Relaxed structures: Pnma MoGe2(100) on Fm-3m Al(100)

4 cells of MoGe2(100) on 15 of Al(100), with [001] along [011]; the film is strained by +1.9% and −1.4% in the plane and −0.2% along its normal. The learned potential PET-MAD placed the film on the substrate, for up to three pairs of terminations. DFT then relaxed up to 6 Å on each side of the interface, with the rest of the substrate held and the rest of the film rigid, and the same atoms of each slab alone.

The interface (90 Al, 64 Ge and 32 Mo atoms), relaxed in r2SCAN+rVV10:
186
Lattice="8.4381 0 0 0 14.0635 0 0 0 38.4" pbc="T T F"
Al 1.404 1.403 7.681
Al 4.217 1.403 7.681
Al 7.029 1.403 7.681
Al 1.404 4.216 7.681
Al 4.217 4.216 7.681
Al 7.029 4.216 7.681
Al 1.404 7.028 7.681
Al 4.217 7.028 7.681
Al 7.029 7.028 7.681
Al 1.404 9.841 7.681
Al 4.217 9.841 7.681
Al 7.029 9.841 7.681
Al 1.404 12.654 7.681
Al 4.217 12.654 7.681
Al 7.029 12.654 7.681
Al 2.81 2.811 9.711
Al 5.623 2.811 9.711
Al 8.435 2.811 9.711
Al 2.81 5.624 9.711
Al 5.623 5.624 9.711
Al 8.435 5.624 9.711
Al 2.81 8.436 9.711
Al 5.623 8.436 9.711
Al 8.435 8.436 9.711
Al 2.81 11.249 9.711
Al 5.623 11.249 9.711
Al 8.435 11.249 9.711
Al 2.81 14.062 9.711
Al 5.623 14.062 9.711
Al 8.435 14.062 9.711
Al 1.406 1.406 11.725
Al 4.219 1.406 11.725
Al 7.031 1.406 11.725
Al 1.406 4.219 11.725
Al 4.219 4.219 11.725
Al 7.031 4.219 11.725
Al 1.406 7.032 11.725
Al 4.219 7.032 11.725
Al 7.031 7.032 11.725
Al 1.406 9.844 11.725
Al 4.219 9.844 11.725
Al 7.031 9.844 11.725
Al 1.406 12.657 11.725
Al 4.219 12.657 11.725
Al 7.031 12.657 11.725
Al 0.009 0.021 13.741
Al 2.799 0.019 13.691
Al 5.637 0.022 13.702
Al 2.799 2.814 13.724
Al 5.642 2.814 13.734
Al 0.009 5.604 13.742
Al 2.799 5.607 13.694
Al 5.638 5.604 13.705
Al 0.004 8.428 13.726
Al 2.804 8.429 13.656
Al 5.634 8.429 13.669
Al 0.004 11.261 13.726
Al 2.804 11.259 13.655
Al 5.634 11.259 13.668
Al 0.013 2.814 13.761
Al 4.202 9.845 15.524
Al 4.202 7.018 15.569
Al 1.433 9.845 15.604
Al 7.028 9.845 15.615
Al 4.202 12.671 15.564
Al 4.205 1.422 15.678
Al 4.205 4.206 15.684
Al 1.442 7.02 15.668
Al 7.037 7.021 15.669
Al 1.441 12.67 15.662
Al 7.037 12.669 15.664
Al 1.454 1.412 15.795
Al 7.041 1.416 15.769
Al 1.454 4.215 15.802
Al 7.041 4.211 15.775
Al 5.481 8.45 17.43
Al 5.481 11.242 17.427
Al 2.916 8.466 17.5
Al 2.915 11.227 17.496
Al 5.507 14.033 17.54
Al 5.508 5.659 17.55
Al 0.029 8.529 17.555
Al 0.029 11.17 17.554
Al 0.052 2.807 17.711
Al 5.515 2.811 17.694
Al 2.95 5.702 17.669
Al 0.049 5.789 17.657
Al 0.049 13.902 17.65
Al 2.949 13.99 17.656
Al 2.947 2.809 17.823
Ge 6.835 1.077 19.317
Ge 6.837 4.518 19.314
Ge 6.784 8.027 19.413
Ge 6.781 11.624 19.418
Ge 1.597 1.064 19.482
Ge 1.597 4.53 19.48
Ge 1.61 8.039 19.547
Ge 1.612 11.613 19.551
Mo 4.15 1.076 20.056
Mo 4.151 4.519 20.055
Mo 4.143 8.032 20.13
Mo 4.143 11.62 20.134
Mo 8.401 2.797 20.415
Mo 8.395 6.285 20.412
Mo 8.385 9.826 20.382
Mo 8.394 13.369 20.41
Ge 5.859 2.798 21.002
Ge 5.847 6.273 20.989
Ge 5.835 9.826 20.971
Ge 5.846 13.383 20.988
Ge 2.54 2.797 21.408
Ge 2.548 6.288 21.394
Ge 2.556 9.826 21.373
Ge 2.549 13.367 21.393
Ge 0.28 8.076 22.337
Ge 0.28 11.577 22.337
Ge 0.284 1.031 22.352
Ge 0.284 4.558 22.353
Ge 5.223 1.045 22.708
Ge 5.223 4.55 22.709
Ge 5.226 8.067 22.69
Ge 5.226 11.59 22.69
Mo 2.806 1.044 23.423
Mo 7.012 2.794 23.432
Mo 2.806 4.551 23.423
Mo 7.01 6.305 23.429
Mo 2.806 8.069 23.42
Mo 7.009 9.825 23.425
Mo 2.806 11.588 23.42
Mo 7.01 13.346 23.429
Ge 1.036 2.795 24.175
Ge 1.038 6.315 24.172
Ge 1.04 9.827 24.17
Ge 1.038 13.338 24.172
Ge 4.468 2.805 24.626
Ge 4.468 6.321 24.626
Ge 4.468 9.837 24.626
Ge 4.468 13.353 24.626
Ge 6.686 1.025 25.439
Ge 6.686 4.541 25.439
Ge 6.686 8.056 25.439
Ge 6.686 11.572 25.439
Ge 1.676 1.036 25.864
Ge 1.676 4.552 25.864
Ge 1.676 8.068 25.864
Ge 1.676 11.584 25.864
Mo 4.108 1.036 26.581
Mo 8.335 2.791 26.567
Mo 4.108 4.552 26.581
Mo 8.335 6.307 26.567
Mo 4.108 8.068 26.581
Mo 8.335 9.823 26.567
Mo 4.108 11.584 26.581
Mo 8.335 13.338 26.567
Ge 5.894 2.791 27.306
Ge 5.894 6.307 27.306
Ge 5.894 9.822 27.306
Ge 5.894 13.338 27.306
Ge 2.447 2.794 27.798
Ge 2.447 6.31 27.798
Ge 2.447 9.826 27.798
Ge 2.447 13.342 27.798
Ge 0.228 1.035 28.586
Ge 0.228 4.551 28.586
Ge 0.228 8.067 28.586
Ge 0.228 11.582 28.586
Ge 5.259 1.034 28.993
Ge 5.259 4.55 28.993
Ge 5.259 8.066 28.993
Ge 5.259 11.582 28.993
Mo 7.022 2.791 29.635
Mo 7.022 6.307 29.635
Mo 7.022 9.823 29.635
Mo 7.022 13.339 29.635
Mo 2.821 1.035 29.716
Mo 2.821 4.551 29.716
Mo 2.821 8.067 29.716
Mo 2.821 11.582 29.716
Ge 1.023 2.79 30.477
Ge 1.023 6.306 30.477
Ge 1.023 9.821 30.477
Ge 1.023 13.337 30.477
Ge 4.619 2.795 30.715
Ge 4.619 6.311 30.715
Ge 4.619 9.827 30.715
Ge 4.619 13.343 30.715

The strained slab of Pnma MoGe2(100) alone (64 Ge and 32 Mo atoms), relaxed in r2SCAN+rVV10:
96
Lattice="8.4381 0 0 0 14.0635 0 0 0 25.6" pbc="T T F"
Ge 6.585 1.04 7.03
Ge 6.585 4.556 7.03
Ge 6.585 8.072 7.03
Ge 6.585 11.587 7.03
Ge 1.735 1.039 7.276
Ge 1.735 4.555 7.276
Ge 1.735 8.071 7.276
Ge 1.735 11.587 7.276
Mo 4.149 1.04 8.124
Mo 8.372 2.797 8.094
Mo 4.149 4.556 8.124
Mo 8.372 6.313 8.094
Mo 4.149 8.071 8.124
Mo 8.372 9.829 8.094
Mo 4.149 11.587 8.124
Mo 8.372 13.344 8.094
Ge 5.913 2.798 8.781
Ge 5.913 6.314 8.781
Ge 5.913 9.829 8.781
Ge 5.913 13.345 8.781
Ge 2.489 2.797 9.187
Ge 2.489 6.313 9.187
Ge 2.489 9.829 9.187
Ge 2.489 13.345 9.187
Ge 0.268 1.038 10.023
Ge 0.268 4.554 10.023
Ge 0.268 8.07 10.023
Ge 0.268 11.586 10.023
Ge 5.251 1.041 10.508
Ge 5.251 4.556 10.508
Ge 5.251 8.072 10.508
Ge 5.251 11.588 10.508
Mo 2.82 1.041 11.221
Mo 7.043 2.795 11.225
Mo 2.82 4.557 11.221
Mo 7.043 6.311 11.225
Mo 2.82 8.072 11.221
Mo 7.043 9.827 11.225
Mo 2.82 11.588 11.221
Mo 7.043 13.343 11.225
Ge 1.046 2.796 11.927
Ge 1.046 6.312 11.927
Ge 1.046 9.828 11.927
Ge 1.046 13.344 11.927
Ge 4.478 2.807 12.403
Ge 4.478 6.323 12.403
Ge 4.478 9.838 12.403
Ge 4.478 13.354 12.403
Ge 6.695 1.026 13.216
Ge 6.695 4.542 13.216
Ge 6.695 8.058 13.216
Ge 6.695 11.574 13.216
Ge 1.686 1.038 13.641
Ge 1.686 4.553 13.641
Ge 1.686 8.069 13.641
Ge 1.686 11.585 13.641
Mo 8.345 2.792 14.344
Mo 8.345 6.308 14.344
Mo 8.345 9.824 14.344
Mo 8.345 13.34 14.344
Mo 4.118 1.038 14.358
Mo 4.118 4.554 14.358
Mo 4.118 8.07 14.358
Mo 4.118 11.586 14.358
Ge 5.904 2.792 15.083
Ge 5.904 6.308 15.083
Ge 5.904 9.824 15.083
Ge 5.904 13.34 15.083
Ge 2.457 2.796 15.575
Ge 2.457 6.312 15.575
Ge 2.457 9.828 15.575
Ge 2.457 13.344 15.575
Ge 0.237 1.036 16.363
Ge 0.237 4.552 16.363
Ge 0.237 8.068 16.363
Ge 0.237 11.584 16.363
Ge 5.269 1.036 16.77
Ge 5.269 4.552 16.77
Ge 5.269 8.068 16.77
Ge 5.269 11.584 16.77
Mo 7.032 2.793 17.412
Mo 7.032 6.309 17.412
Mo 7.032 9.824 17.412
Mo 7.032 13.34 17.412
Mo 2.83 1.036 17.493
Mo 2.83 4.552 17.493
Mo 2.83 8.068 17.493
Mo 2.83 11.584 17.493
Ge 1.032 2.791 18.254
Ge 1.032 6.307 18.254
Ge 1.032 9.823 18.254
Ge 1.032 13.339 18.254
Ge 4.628 2.797 18.492
Ge 4.628 6.312 18.492
Ge 4.628 9.828 18.492
Ge 4.628 13.344 18.492
